Relaxed point defects in ZnHg4Cd5Te2S8 (C2)

Each is one defect in a periodic cell, named by the atoms that it adds and removes. Nearby atoms may have rearranged, and its site needn't be the most stable one. Unless it was free, the lattice is the bulk crystal's, which may come from another functional.

One Cd vacancy (Cd14Hg12S24Te6Zn3), relaxed in r2SCAN+rVV10:
59
Lattice="6.6678 -8.9669 0.0088 0 17.9338 0 -0.0285 0 13.1575" pbc="T T T"
Zn 0.014 12.16 0.005
Te 1.859 -1.518 0.682
Te 1.859 4.426 0.665
Te 1.979 10.54 0.71
Hg 4.222 -0.324 1.622
Hg 4.081 5.851 1.569
Hg 4.245 11.986 1.811
S 6.117 -7.666 1.984
S 6.116 -1.862 2.007
S 6.066 4.273 1.974
Hg 1.286 8.665 2.701
Hg 1.464 14.588 2.826
Hg 1.452 2.798 3.002
S 3.404 1.268 3.459
S 3.356 7.327 3.494
S 3.498 -4.496 3.636
Cd 5.411 2.758 3.964
Cd 5.4 8.782 3.958
S 0.516 4.4 4.624
S 0.687 10.261 4.666
S 0.668 16.271 4.658
Cd 2.547 5.683 5.323
Cd 2.653 11.745 5.316
Cd 2.723 -0.306 5.412
S 4.701 -1.768 5.753
S 4.657 4.301 5.858
S 4.684 10.289 5.891
Cd 6.555 -0.305 6.523
Cd 0.002 2.832 6.5
Cd 6.64 5.753 6.551
S 1.934 1.311 7.242
S 1.942 7.288 7.24
S 1.94 13.268 7.265
Cd 4.005 -3.189 7.667
Cd 3.977 2.738 7.751
Cd 3.967 8.725 7.758
S 5.952 -4.661 8.483
S 5.961 1.299 8.454
S 5.952 7.286 8.475
Cd 1.239 -0.207 9.161
Cd 1.234 5.782 9.158
Cd 1.232 11.747 9.166
S 3.257 -1.691 9.663
S 3.267 4.307 9.663
S 3.264 10.287 9.677
Hg 5.228 -6.19 10.404
Hg 5.193 -0.208 10.387
Hg 5.234 5.749 10.414
S 0.575 1.277 11.162
S 0.572 7.279 11.15
S 0.557 13.216 11.178
Hg 2.507 -3.103 11.649
Hg 2.538 2.869 11.634
Hg 2.47 8.91 11.678
Te 4.74 7.477 12.536
Te 4.753 -4.509 12.569
Te 4.75 1.436 12.589
Zn -0.027 0.255 13.149
Zn -0.003 6.252 13.129
